Relaxed structures: Al3Cr on amorphous Al2O3

The learned potential PET-MAD made the oxide and the electrode by melting and quenching. DFT then relaxed the atoms toward forces of 0.1 eV/Å.

A periodic stack of oxide and electrode (Al117Cr20O87), relaxed in r2SCAN:
224
Lattice="10.5 0 0 0 10.5 0 0 0 28.2621" pbc="T T T"
O 8.955 2.516 0.116
O 0.923 6.813 0.285
Al 1.726 3.013 0.353
O 6.601 6.801 0.395
O 3.494 2.518 0.523
O 9.166 5.816 0.46
Al 8.449 10.228 0.55
Al 4.881 1.375 0.553
O 8.986 8.453 0.732
O 0.344 4.04 0.867
O 2.196 9.567 1.013
Al 5.234 5.904 1.084
O 1.11 1.492 1.305
O 3.607 6.465 1.42
Al 7.503 7.859 1.466
Al 0.062 5.61 1.614
O 6.903 9.457 1.551
Al 9.08 2.401 1.898
O 8.545 0.715 2.037
O 5.796 1.395 2.073
O 7.759 3.488 2.493
O 5.855 5.197 2.521
Al 2.183 9.567 2.747
O 1.225 6.211 2.812
Al 6.93 0.106 2.9
Al 2.898 6.562 3.011
Al 1.034 1.327 3.088
Al 7.71 5.225 3.103
O 7.482 7.121 3.061
Al 6.413 2.582 3.248
O 10.268 2.596 3.208
O 9.481 5.496 3.182
O 0.521 10.044 3.299
O 2.77 0.608 3.394
O 2.857 8.205 3.682
O 3.391 5.238 4.026
O 6.085 9.435 4.134
O 5.144 3.258 4.23
Al 5.205 5.044 4.183
O 7.161 1.34 4.276
Al 0.211 6.157 4.28
Al 6.631 7.759 4.47
O 7.079 4.955 4.75
Al 0.024 3.145 4.89
O 5.257 6.715 4.876
Al 0.135 9.446 4.933
O 1.324 1.964 4.963
O 0.556 7.697 5.065
Al 2.601 0.812 5.172
O 0.85 4.745 5.208
Al 2.458 8.233 5.525
O 9.152 10.015 5.542
Al 2.606 4.962 5.644
O 8.982 3.021 5.685
O 1.743 9.849 5.715
Al 5.311 10.097 5.655
O 4.25 1.055 5.756
Al 4.89 2.738 5.93
Al 7.8 1.479 6.069
O 7.37 7.808 6.057
Al 7.717 4.162 6.181
O 4.199 8.797 6.162
O 2.88 6.638 6.257
O 3.7 3.887 6.39
O 6.554 2.847 6.525
Al 4.606 7.099 6.496
O 6.718 0.014 6.592
Al 8.049 9.359 6.707
O 8.249 5.36 7.356
O 5.658 6.509 7.762
Al 7.443 6.926 7.755
O 8.272 8.463 8.197
Al 9.079 1.52 8.659
Al 9.051 4.897 8.995
Al 5.201 5.679 9.384
Al 1.182 8.528 9.647
Al 9.249 9.149 9.562
Al 0.91 5.684 9.666
Al 0.423 2.697 10.153
Al 2.977 4.181 10.161
Al 5.248 3.003 10.456
Al 3.142 6.975 10.517
Al 7.912 3.259 10.572
Al 5.203 0.265 10.651
Al 7.937 0.618 10.906
Al 2.851 1.6 10.931
Al 7.544 6.242 10.929
Al 0.104 0.314 11.621
Al 5.222 8.242 11.632
Al 9.87 4.79 11.801
Al 8.23 8.637 11.948
Al 2.452 9.329 11.89
Al 5.149 5.472 12.033
Al 0.729 7.068 12.033
Cr 2.556 5.27 12.457
Cr 9.336 2.395 12.611
Al 6.527 2.217 12.79
Al 1.313 2.931 12.948
Cr 3.878 3.345 12.866
Cr 6.518 10.158 12.869
Al 4.34 0.793 13.094
Cr 7.581 4.567 13.105
Cr 3.228 7.162 13.189
Cr 8.485 0.395 13.428
Cr 8.752 6.646 13.511
Cr 6.67 7.139 13.457
Al 10.212 8.822 13.633
Al 4.925 8.816 14.337
Al 0.287 0.67 14.419
Al 9.873 4.546 14.42
Al 4.772 5.694 14.532
Al 2.28 9.271 14.692
Al 8.297 2.548 14.831
Al 1.112 6.703 14.806
Al 2.496 4.373 14.861
Al 2.962 1.761 14.953
Cr 7.27 4.884 15.103
Al 7.974 9.012 15.064
Al 6.352 0.722 15.253
Al 5.09 3.307 15.463
Cr 0.586 2.72 15.578
Al 6.362 7.21 16.029
Al 9.133 6.433 16.14
Al 0.111 9.115 16.363
Cr 8.996 0.824 16.503
Al 4.071 9.884 16.604
Cr 1.599 0.73 16.694
Cr 0.704 4.676 16.677
Cr 8.951 3.774 16.848
Cr 6.935 2.568 17.054
Al 3.486 5.464 17.104
Cr 2.793 3.03 17.206
Cr 4.717 1.625 17.5
Al 1.201 6.921 17.62
Al 6.8 5.202 17.65
Al 6.858 10.106 17.669
Al 0.237 2.478 17.992
Al 4.708 7.547 18.175
Al 7.589 7.649 18.428
Al 2.117 9.187 18.409
Cr 8.325 1.482 18.464
Al 10.311 10.485 18.684
Al 9.684 5.42 18.755
Al 4.766 3.824 18.958
Al 2.515 1.329 19.076
Al 1.763 4.354 19.066
Cr 6.104 1.521 19.216
Al 4.567 9.953 19.266
Al 10.083 8.043 19.407
Al 7.839 3.614 19.465
Al 10.089 2.041 20.431
O 2.069 5.365 20.49
O 4.778 4.567 20.714
O 5.759 1.804 21.112
O 10.164 7.732 21.242
O 7.462 4.091 21.259
Al 6.213 5.529 21.405
Al 0.849 6.363 21.424
Al 3.483 5.688 21.554
O 7.317 6.89 21.562
Al 6.708 0.393 21.756
O 4.88 6.813 21.829
Al 9.29 3.994 21.858
O 7.56 9.333 21.943
Al 8.627 7.917 22.093
Al 5.978 8.245 22.201
Al 6.128 2.999 22.347
O 2.245 6.995 22.326
O 10.456 5.241 22.482
O 5.252 9.969 22.541
O 7.317 1.673 22.994
O 6.052 4.657 23.143
O 3.14 4.845 23.168
O 4.691 2.322 23.584
Al 4.392 0.462 23.698
O 9.167 3.647 23.685
O 8.881 7.622 23.843
O 6.194 7.689 23.876
Al 2.648 6.54 23.977
O 2.717 0.489 24.099
Al 3.183 3.379 24.116
Al 0.135 4.645 24.226
Al 5.801 5.977 24.234
Al 8.366 2.219 24.287
O 1.413 3.303 24.462
O 0.957 6.256 24.717
O 2.955 8.271 24.775
Al 10.283 7.583 24.887
O 4.212 6.171 25.006
O 0.301 9.294 25.022
Al 7.486 7.894 25.133
Al 2.034 9.754 25.068
O 9.694 1.388 25.222
O 5.265 0.481 25.322
Al 5.405 2.235 25.461
O 7.165 2.468 25.549
O 6.954 6.152 25.613
O 7.872 9.616 25.583
O 4.004 3.316 25.728
Al 0.461 2.574 25.772
Al 4.288 7.718 25.818
Al 9.498 10.23 25.898
O 10.163 4.112 26.16
O 9.325 7.447 26.349
O 5.803 8.409 26.321
Al 6.236 10.092 26.555
O 2.159 10.075 26.825
O 1.273 2.014 27.179
Al 6.737 5.641 27.247
Al 7.415 2.421 27.375
O 7.652 4.223 27.429
O 3.412 7.637 27.379
O 5.575 2.423 27.489
Al 4.081 3.675 27.472
O 7.333 0.564 27.632
O 9.96 10.356 27.64
Al 9.418 4.208 27.807
O 2.541 4.581 27.807
O 5.111 5.079 27.802
Al 3.297 9.327 27.945
Al 9.825 7.305 27.979
O 4.738 10.308 28.011
Al 1.108 0.408 28.098
Al 2.548 6.299 28.182

A periodic stack of oxide and electrode (Al117Cr20O87), relaxed in r2SCAN:
224
Lattice="10.5 0 0 0 10.5 0 0 0 28.0845" pbc="T T T"
O 9.874 0.883 0.071
O 7.067 2.361 0.34
O 2.377 1.604 0.478
O 6.761 7.44 0.542
O 2.082 9.702 0.544
Al 2.072 7.832 0.761
O 4.009 7.922 0.793
Al 8.209 1.099 0.887
Al 0.255 9.881 0.958
O 5.045 3.564 1.12
Al 6.878 4.056 1.202
O 0.241 3.096 1.329
Al 1.372 4.603 1.463
O 2.121 6.304 1.695
O 0.423 8.2 1.679
Al 2.482 0.517 1.903
O 10.32 5.285 2.208
O 6.593 5.497 2.349
Al 7.106 7.169 2.315
O 0.788 0.32 2.506
O 8.594 0.557 2.464
O 7.901 3.507 2.525
Al 4.42 8.328 2.454
Al 4.053 3.271 2.552
Al 9.634 3.686 2.561
O 2.586 4.214 2.811
Al 10.441 6.933 2.803
O 3.512 9.734 2.921
O 3.513 1.645 2.994
O 6.102 8.474 3.057
O 8.671 7.267 3.175
Al 2.647 5.905 3.433
O 4.069 6.926 3.415
Al 9.922 0.862 3.537
O 5.096 3.717 3.923
Al 6.909 4.434 3.949
O 9.968 2.633 3.961
O 1.183 6.668 4.132
Al 3.964 0.418 4.185
O 8.732 5.023 4.641
O 5.697 0.355 4.664
Al 6.206 9.156 4.769
O 6.5 6.064 4.917
Al 8.259 6.733 4.937
Al 4.826 6.615 5.005
O 9.703 0.06 5.132
O 7.332 3.063 5.164
Al 9.087 3.439 5.315
O 3.568 5.419 5.302
Al 3.974 3.701 5.362
O 7.662 8.486 5.413
O 4.786 8.32 5.594
O 3.135 0.097 5.73
O 2.478 2.824 5.703
Al 6.38 1.71 5.783
O 9.782 7.351 5.811
Al 0.901 6.56 5.909
Al 9.264 9.025 5.954
O 4.807 2.377 6.299
O 0.68 4.912 6.381
O 9.936 2.525 6.615
Al 3.388 8.988 6.629
O 7.5 0.873 6.746
O 2.011 7.77 6.743
Al 9.206 0.905 6.785
Al 1.103 3.293 6.767
Al 3.257 1.547 6.905
O 9.609 9.803 7.504
O 1.909 2.202 7.97
Al 1.661 7.776 8.675
Al 3.773 9.919 9.024
Al 9.792 9.237 9.239
Al 4.951 4.467 9.52
Al 5.136 7.348 9.503
Al 2.076 2.159 9.774
Al 1.715 5.258 9.906
Al 4.898 1.793 10.003
Al 9.642 4.333 10.078
Al 7.377 2.953 10.341
Al 7.673 0.254 10.358
Al 10.005 1.339 10.508
Al 7.593 8.03 10.489
Al 1.624 10.042 10.61
Al 10.1 6.909 10.872
Al 2.822 7.681 11.078
Al 5.08 9.66 11.293
Al 7.362 5.48 11.397
Cr 3.244 3.649 11.466
Al 4.657 5.854 11.719
Al 0.646 3.235 12.109
Cr 5.356 3.5 12.146
Cr 6.37 1.415 12.232
Al 9.959 9.437 12.276
Al 3.62 1.302 12.37
Al 2.094 5.573 12.743
Al 7.302 9.529 12.79
Cr 8.869 1.177 13.032
Al 9.424 5.047 13.151
Cr 8.325 7.33 13.195
Al 2.578 9.307 13.279
Al 4.725 7.653 13.506
Al 7.428 3.28 13.624
Al 0.92 0.96 13.68
Cr 2.633 3.176 13.746
Al 0.295 7.325 13.735
Cr 5.12 10.231 13.816
Cr 6.698 5.901 13.852
Cr 4.237 4.798 14.019
Cr 9.831 2.779 14.291
Al 5.112 2.279 14.395
Cr 7.375 0.715 14.655
Cr 9.043 9.026 14.728
Cr 3.118 0.748 14.914
Al 2.524 6.712 15.125
Cr 6.301 8.802 15.056
Al 0.848 4.499 15.281
Al 8.546 4.489 15.638
Cr 3.797 8.984 15.606
Al 9.65 0.846 15.861
Al 7.9 7.037 15.865
Al 1.296 9.754 15.91
Al 6.001 4.288 15.96
Al 5.01 6.703 16.021
Cr 1.482 1.997 16.08
Al 3.382 3.673 16.104
Al 5.384 0.452 16.223
Cr 7.453 2.202 16.376
Al 0.197 7.399 16.431
Al 7.625 9.835 16.939
Cr 9.973 3.022 17.216
Cr 2.741 8.008 17.3
Al 3.15 0.314 17.624
Al 1.826 5.476 17.629
Al 5.284 8.72 17.808
Cr 0.664 1.376 18.032
Al 5.371 2.336 17.957
Al 9.228 5.576 17.997
Al 9.975 9.532 18.095
Al 6.519 5.972 18.315
Al 8.643 1.308 18.458
Al 2.589 2.997 18.515
Al 3.986 6.605 18.838
Al 7.6 3.567 18.942
Al 7.853 8.075 19.086
Al 0.381 7.147 19.191
Al 1.756 9.324 19.245
Al 0.193 3.751 19.451
Al 4.82 4.275 19.612
Al 3.319 0.514 20.783
O 7.848 8.344 20.944
O 4.645 1.746 21.033
O 2.032 9.748 21.007
O 7.48 0.657 21.112
O 10.299 3.373 21.204
Al 8.782 2.135 21.286
O 4.771 4.271 21.458
O 9.932 0.725 21.582
O 4.671 9.9 21.65
Al 8.63 9.873 21.684
Al 5.875 0.754 21.788
O 2.291 1.75 21.765
Al 3.72 2.904 22.02
O 5.534 7.087 22.123
Al 7.376 7.077 22.079
Al 0.716 10.149 22.093
Al 1.121 2.978 22.27
O 10.066 8.828 22.403
O 7.297 5.266 22.471
Al 5.508 5.368 22.547
O 2.372 4.215 22.556
Al 4.621 8.506 22.686
O 8.384 2.558 23.123
O 6.098 1.357 23.412
O 8.162 10.048 23.411
Al 8.197 4.244 23.65
O 7.936 7.451 23.699
O 4.016 2.816 23.816
O 3.195 8.471 23.762
O 1.155 10.42 23.834
O 0.7 2.667 23.987
Al 9.23 8.674 24.02
Al 3.24 4.365 24.081
O 5.576 8.865 24.149
Al 7.763 1.082 24.213
O 4.784 5.292 24.19
O 9.611 4.847 24.542
Al 1.732 8.935 24.612
Al 0.502 1.174 24.903
Al 5.133 1.859 24.865
O 0.239 8.059 24.93
Al 6.878 8.083 25.019
Al 0.511 4.003 25.12
O 7.297 4.311 25.216
Al 4.185 9.356 25.213
O 2.092 4.83 25.333
O 9.336 0.803 25.351
O 4.049 0.6 25.459
O 6.656 1.058 25.717
O 8.28 8.87 25.728
Al 5.655 4.965 25.803
O 6.514 6.685 26.129
O 2.6 9.299 26.102
O 5.087 3.258 26.259
Al 8.772 4.551 26.322
O 1.432 1.403 26.356
O 10.193 3.483 26.62
Al 0.057 7.559 26.63
O 5.353 8.905 26.606
O 9.311 6.32 26.823
Al 9.012 10.209 26.781
O 4.329 5.91 26.922
Al 2.585 5.473 26.974
Al 6.086 10.494 27.022
Al 2.833 0.45 27.108
O 1.617 6.967 27.268
Al 7.715 6.578 27.461
O 10.177 9.04 27.475
Al 5.144 7.414 27.608
Al 5.344 2.462 27.85
O 7.568 4.844 27.793
O 4.754 0.8 27.875
Al 0.824 2.404 27.861
O 1.957 4.191 27.935
O 7.585 10.292 27.904

A periodic stack of oxide and electrode (Al117Cr20O87), relaxed in r2SCAN:
224
Lattice="10.5 0 0 0 10.5 0 0 0 28.5018" pbc="T T T"
O 8.38 8.382 0.055
O 6.054 0.038 0.432
O 0.33 10.41 0.446
O 8.324 1.715 0.497
O 5.804 7.402 0.507
Al 6.59 5.857 0.68
Al 9.517 7.188 0.733
Al 6.71 8.879 0.697
Al 9.83 1.158 1.186
Al 1.499 9.224 1.256
Al 3.606 6.041 1.389
Al 2.399 1.569 1.516
O 5.154 5.005 1.459
O 8.146 6.34 1.609
O 0.492 7.781 1.692
Al 7.166 0.887 1.799
O 0.695 1.958 2.133
O 3.338 2.832 2.214
O 6.186 2.209 2.334
O 2.426 10.425 2.263
Al 5.028 3.447 2.437
O 2.292 5.202 2.386
O 3.292 7.497 2.396
O 7.08 9.563 2.374
O 8.954 0.841 2.724
Al 1.348 6.645 2.921
O 10.282 5.812 3.324
Al 8.523 6.085 3.262
Al 2.631 3.821 3.565
Al 10.295 1.377 3.71
O 8.167 4.5 3.948
Al 2.472 0.209 4.033
O 4.369 4.219 3.95
Al 7.023 8.924 3.999
Al 3.75 7.787 4.127
O 8.24 7.547 4.226
O 5.612 7.906 4.317
O 1.859 7.421 4.435
O 0.742 0.048 4.484
Al 10.122 4.49 4.521
O 2.819 1.855 4.583
O 10.092 2.701 4.818
O 1.442 4.43 4.829
O 3.541 9.539 4.762
O 7.095 10.165 5.34
O 5.574 2.251 5.649
Al 4.576 4.858 5.554
O 4.005 6.548 5.56
Al 7.686 4.391 5.672
O 6.231 5.358 5.927
O 9.207 5.432 5.935
Al 8.806 7.19 5.922
Al 3.898 2.122 5.983
Al 5.669 7.176 6.024
Al 1.383 7.493 6.115
O 10.212 8.2 6.079
Al 0.337 9.885 6.149
Al 6.953 1.369 6.156
O 8.066 2.785 6.369
O 3.438 3.817 6.451
Al 9.806 2.321 6.626
Al 1.769 4.429 6.605
Al 3.587 9.638 6.583
O 7.326 7.739 6.7
O 1.903 9.107 6.733
O 9.874 0.624 6.764
O 5.05 8.726 6.896
Al 6.708 9.37 7.008
O 3.691 0.799 7.176
O 1.442 6.095 7.154
O 0.622 3.299 7.35
O 6.922 0.453 7.699
Al 0.77 6.467 8.935
Al 4.109 1.32 8.985
Al 0.495 3.423 9.25
Al 4.335 3.922 9.225
Al 9.018 5.272 9.439
Al 4.345 6.56 9.388
Al 6.795 0.52 9.533
Al 6.523 5.29 9.776
Al 8.725 2.352 10.144
Al 0.206 8.758 10.151
Al 0.612 0.871 10.642
Al 5.921 8.733 10.585
Al 2.198 5.295 10.672
Al 2.61 2.656 10.783
Al 6.125 2.655 10.944
Al 2.933 8.097 10.861
Al 8.507 7.383 11.113
Al 3.637 0.199 11.346
Al 8.534 10.158 11.583
Cr 4.396 4.328 11.893
Al 8.235 4.441 11.895
Al 5.851 6.456 12.109
Al 0.029 3.121 12.217
Al 1.502 9.613 12.573
Al 5.949 0.327 12.685
Cr 4.436 2.4 12.841
Al 0.232 5.869 12.776
Cr 1.945 1.598 12.915
Cr 2.21 4.133 12.907
Cr 4.646 8.569 13.021
Cr 7.016 8.546 13.086
Al 3.378 6.341 13.179
Cr 10.21 0.805 13.367
Al 7.881 2.192 13.493
Al 8.129 6.448 13.696
Al 9.747 8.731 13.71
Al 3.542 0.116 14.042
Al 6.321 4.223 13.989
Cr 7.891 10.276 14.249
Cr 9.232 4.262 14.306
Al 1.686 8.052 14.716
Al 3.758 3.771 14.847
Cr 5.55 1.69 14.931
Al 1.086 2.877 14.88
Al 5.812 6.96 14.854
Cr 1.032 0.242 15.015
Cr 5.637 9.668 14.992
Cr 1.764 5.349 15.059
Al 10.015 6.661 15.409
Al 9.369 1.709 15.632
Cr 3.455 6.616 15.696
Cr 7.796 8.265 15.767
Cr 7.908 5.246 15.886
Al 3.001 1.509 16.161
Cr 7.326 3.17 16.259
Al 3.361 9.058 16.33
Al 9.879 9.465 16.458
Al 7.23 0.372 16.626
Al 10.301 4.378 16.61
Al 5.339 4.982 16.577
Cr 5.189 2.512 16.944
Cr 5.834 8.553 16.923
Cr 2.419 4.076 16.998
Al 1.591 6.676 17.373
Al 0.755 2.078 17.608
Al 4.895 0.157 17.815
Al 6.932 6.595 18
Al 9.542 7.008 17.999
Al 1.536 10.073 18.111
Al 4.199 7.059 18.181
Al 8.47 4.492 18.533
Al 7.818 9.048 18.541
Al 7.143 2.148 18.675
Al 3.106 1.948 18.759
Al 4.308 4.261 18.908
Al 9.509 0.675 18.98
Al 0.694 4.556 19.102
Al 2.539 6.119 19.853
Al 6.445 4.647 20.241
O 9.522 0.538 20.912
Al 8.408 9.493 21.067
Al 8.066 1.825 21.246
O 10.085 8.703 21.467
O 2.855 6.498 21.635
O 6.689 3.202 21.714
O 6.647 5.692 21.724
O 2.375 9.722 21.711
O 7.242 0.26 21.848
O 4.613 1.053 21.876
O 5.055 8.554 21.944
Al 0.53 10.188 21.887
O 1.173 1.496 21.958
O 3.557 3.515 21.986
Al 2.853 0.949 22.15
Al 3.251 8.214 22.15
Al 5.065 2.747 22.295
O 9.065 2.998 22.285
O 7.829 8.177 22.333
Al 6.307 7.293 22.378
Al 5.667 10.222 22.425
Al 9.462 7.475 22.537
Al 2.737 4.916 22.563
Al 7.849 4.454 22.665
O 9.188 5.72 22.697
Al 0.271 2.799 22.756
O 1.058 4.428 23.008
O 0.543 9.939 23.677
Al 10.479 5.524 23.921
O 0.184 7.276 23.862
O 2.967 7.927 23.873
O 2.866 1.061 23.958
O 5.202 2.701 24.076
O 3.512 5.225 24.135
O 5.829 7.088 24.084
O 5.343 10.29 24.155
O 7.401 4.629 24.337
O 0.31 2.256 24.47
Al 1.292 0.675 24.734
Al 1.34 8.393 24.68
Al 4.139 6.81 24.804
Al 4.382 1.279 24.882
Al 4.497 4.022 25.084
Al 6.732 5.958 25.186
O 10.316 4.93 25.567
Al 5.434 9.408 25.719
O 1.874 9.745 25.736
O 3.616 2.741 25.927
O 5.198 5.424 25.9
Al 0.08 3.094 26.041
O 1.816 6.992 26.101
O 8.094 6.628 26.176
O 4.341 8.033 26.17
O 6.993 9.167 26.328
O 4.652 0.352 26.424
O 10.044 8.999 26.522
O 1.021 1.391 26.648
Al 8.442 8.383 26.725
O 9.046 3.307 26.892
Al 8.944 5.184 26.902
Al 2.441 2.419 27.132
O 1.429 3.872 27.171
Al 1.31 5.676 27.231
Al 2.978 7.757 27.242
Al 0.854 9.969 27.188
O 6.006 2.516 27.634
Al 5.066 1.124 27.937
Al 7.619 2.972 27.915
O 10.181 6.039 28.012
O 7.523 4.792 28.104
O 2.193 9.006 28.18
O 2.8 6.261 28.291
O 3.243 1.551 28.451

A periodic stack of oxide and electrode (Al117Cr20O87), relaxed in r2SCAN:
224
Lattice="10.5 0 0 0 10.5 0 0 0 27.8196" pbc="T T T"
O 9.048 5.031 0.059
Al 4.927 4.651 0.508
Al 7.693 6.089 0.54
O 8.232 2.128 0.572
O 5.41 2.866 0.657
O 5.898 6.041 0.868
O 3.196 4.858 0.95
O 3.74 7.955 1.002
O 4.667 0.189 1.072
Al 2.13 7.104 1.277
Al 3.005 9.674 1.271
Al 0.812 1.63 1.36
O 0.718 5.85 1.412
O 6.771 8.451 1.522
Al 8.5 0.479 1.617
Al 6.93 2.631 1.638
O 2.221 0.669 1.928
O 1.607 3.059 1.851
O 1.497 8.701 1.912
O 8.502 6.531 2.022
Al 5.235 7.519 1.951
O 9.128 9.391 2.28
O 9.925 1.317 2.412
O 6.957 0.982 2.476
Al 2.089 4.686 2.498
O 6.937 4.057 2.563
Al 5.382 0.16 2.741
Al 8.063 8.073 2.768
Al 9.907 5.805 2.923
O 2.713 6.433 2.979
Al 2.761 2.034 3.067
Al 0.18 8.925 3.07
O 4.918 8.992 3.09
O 3.365 3.714 3.433
O 5.792 6.681 3.499
O 4.314 1.244 3.645
O 0.624 4.738 3.704
O 10.122 7.4 3.728
Al 6.785 5.201 3.871
Al 10.333 1.191 4.098
O 1.508 1.676 4.306
O 8.453 5.576 4.417
O 7.655 8.173 4.516
O 10.492 9.97 4.483
Al 5.795 8.374 4.572
Al 2.993 6.861 4.673
O 6.002 10.206 5.035
Al 3.969 4.019 5.053
O 8.957 1.537 5.166
O 5.733 4.424 5.189
Al 9.194 7.006 5.279
Al 4.638 1.066 5.433
Al 0.992 4.727 5.439
O 2.766 5.27 5.497
O 1.83 7.874 5.526
O 4.304 7.897 5.49
Al 7.381 0.696 5.659
O 3.566 2.538 5.916
O 6.172 1.906 6.019
O 3.194 0.13 6.066
Al 1.96 1.643 6.059
O 0.789 3.182 6.231
O 0.018 5.967 6.159
Al 9.933 9.936 6.204
Al 3.043 8.909 6.359
O 9.823 8.236 6.522
Al 6.499 3.556 6.629
O 0.436 0.798 6.758
Al 9.803 2.331 6.807
O 8.292 3.354 6.946
O 8.292 10.339 6.915
Al 0.808 7.342 7.078
O 2.115 8.546 7.841
Al 6.625 5.996 8.312
Al 8.48 4.157 8.564
Al 7.971 9.909 8.67
Al 5.561 8.335 8.817
Al 5.034 3.54 8.861
Al 5.097 0.39 9.011
Al 0.312 3.006 9.408
Al 2.382 8.475 9.602
Al 4.298 6.057 9.722
Al 0.723 6.172 9.701
Al 2.787 2.251 9.835
Al 8.541 1.706 10.084
Al 9.556 8.362 10.207
Al 0.81 0.39 10.452
Al 6.668 4.438 10.786
Al 6.956 7.2 10.78
Al 5.567 1.922 11.14
Al 9.355 4.516 11.052
Al 6.648 9.922 11.129
Al 3.431 0.029 11.178
Cr 4.333 8.165 11.156
Cr 4.066 3.974 11.28
Al 1.495 4.271 11.585
Cr 2.679 6.685 11.639
Cr 1.153 8.392 11.88
Cr 10.346 2.25 12.118
Cr 10.285 6.647 12.141
Al 9.232 10.442 12.176
Cr 3.259 2.295 12.458
Al 5.188 6.035 12.481
Al 7.886 2.649 12.58
Cr 8.554 7.98 12.624
Cr 7.795 5.779 12.816
Al 1.357 0.354 13.141
Cr 5.56 3.53 13.098
Al 5.885 8.461 13.145
Al 3.319 8.955 13.259
Cr 10.109 4.262 13.528
Al 5.141 0.832 13.604
Al 3.213 4.714 13.571
Al 1.565 6.894 13.999
Cr 9.342 1.489 14.199
Al 1.494 2.686 14.248
Al 10.165 9.058 14.287
Cr 8.037 4.365 14.388
Al 7.599 9.985 14.4
Al 9.482 6.478 14.712
Cr 4.035 6.848 14.69
Cr 7.021 6.992 14.72
Cr 5.78 4.989 14.866
Cr 4.337 2.902 15.006
Cr 3.039 0.725 15.093
Al 6.879 2.28 15.18
Cr 1.98 9.128 15.214
Al 1.021 4.902 15.728
Al 4.649 9.185 15.667
Al 0.587 0.68 15.787
Al 9.517 3.155 15.968
Cr 3.516 5.123 16.052
Al 7.8 5.293 16.73
Al 8.586 0.62 16.801
Al 5.484 6.777 16.812
Al 4.903 1.149 16.895
Al 2.533 2.657 16.851
Al 2.709 7.351 16.907
Al 8.088 8.065 16.903
Al 0.282 8.646 17.177
Al 5.455 3.831 17.302
Al 2.562 10.176 17.502
Al 6.492 9.881 18.046
Al 7.888 2.917 18.247
Al 0.136 3.071 18.264
Al 1.835 5.056 18.252
Al 9.839 6.2 18.272
Al 0.147 0.432 18.688
Al 4.555 8.206 18.846
Al 4.216 5.661 18.895
Al 4.061 0.083 19.612
Al 6.376 1.412 19.924
O 9.528 5.957 20.067
Al 8.928 4.272 20.403
O 10.429 0.295 20.529
O 2.776 0.093 21.038
Al 9.358 1.456 21.416
O 7.557 1.723 21.358
O 10.086 3.124 21.365
O 1.102 7.992 21.394
Al 1.157 9.782 21.392
Al 10.033 6.976 21.475
O 7.617 4.407 21.583
Al 3.749 1.532 21.698
O 8.937 8.293 21.836
O 5.051 2.883 21.923
O 1.112 5.567 21.952
O 2.546 2.94 22.108
Al 0.994 3.821 22.192
O 6.355 7.024 22.254
Al 2.204 6.891 22.437
Al 6.754 3.084 22.481
O 3.576 8.12 22.648
O 3.669 5.631 22.699
Al 3.897 3.909 22.796
O 9.334 5.894 22.832
Al 7.529 5.728 22.909
Al 7.569 8.289 22.878
O 9.482 0.855 23.058
Al 4.832 6.917 23.127
O 1.364 10.063 23.156
O 4.034 0.687 23.34
Al 3.105 9.657 23.424
O 6.953 9.749 23.493
O 6.504 4.497 23.712
Al 7.913 0.581 23.949
O 0.651 4.021 23.94
O 6.717 1.906 23.964
Al 0.102 5.753 24.04
O 1.375 7.027 24.177
O 7.701 7.146 24.287
Al 0.114 0.21 24.384
O 4.35 3.317 24.433
Al 5.026 1.643 24.477
O 5.148 6.496 24.852
O 3.277 8.928 25.063
O 1.096 1.565 25.164
Al 5.399 4.7 25.195
O 8.969 0.412 25.364
Al 0.426 3.168 25.448
Al 1.681 8.085 25.643
O 9.888 5.628 25.651
Al 6.683 7.082 25.703
O 0.792 9.618 25.697
O 9.222 2.949 25.957
O 4.922 0.808 26.081
Al 8.576 4.563 26.25
O 6.898 5.1 26.222
Al 4.332 9.566 26.317
O 5.833 8.677 26.507
Al 1.581 0.563 26.6
O 4.334 4.458 26.656
O 1.165 4.175 26.755
Al 8.963 1.298 26.924
O 1.466 7.077 27.143
O 7.827 7.36 27.115
O 2.858 2.085 27.283
Al 2.761 3.852 27.326
O 2.846 9.972 27.305
Al 0.256 5.677 27.384
O 0.205 1.11 27.626
Al 4.473 1.507 27.716
Al 7.188 8.897 27.67
O 8.156 10.314 27.787
